Relaxed crystal structures

Ti5TaOs4 (P4/mmm), relaxed in r2SCAN:
{"group": "P4/mmm", "cell": {"a": 3.081, "c": 15.963}, "sites": [["Ti", "1a", 0, 0, 0], ["Ti", "2g", 0, 0, 0.1931], ["Ti", "2g", 0, 0, 0.385], ["Ta", "1d", 0.5, 0.5, 0.5], ["Os", "2h", 0.5, 0.5, 0.0966], ["Os", "2h", 0.5, 0.5, 0.2902]]}

Ti5TaOs4 (R-3m), relaxed in r2SCAN:
{"group": "R-3m", "cell": {"a": 4.397, "c": 26.974}, "sites": [["Ta", "3a", 0, 0, 0], ["Ti", "6c", 0, 0, 0.1023], ["Os", "6c", 0, 0, 0.199], ["Ti", "6c", 0, 0, 0.2977], ["Os", "6c", 0, 0, 0.3998], ["Ti", "3b", 0, 0, 0.5]]}

Ti6PtIn (Pm-3), relaxed in r2SCAN:
{"group": "Pm-3", "cell": {"a": 5.128}, "sites": [["Ti", "6f", 0.2389, 0, 0.5], ["Pt", "1a", 0, 0, 0], ["In", "1b", 0.5, 0.5, 0.5]]}

Ti6PtIn (Fm-3m), relaxed in r2SCAN:
{"group": "Fm-3m", "cell": {"a": 8.174}, "sites": [["Ti", "24d", 0, 0.25, 0.25], ["Pt", "4a", 0, 0, 0], ["In", "4b", 0.5, 0.5, 0.5]]}
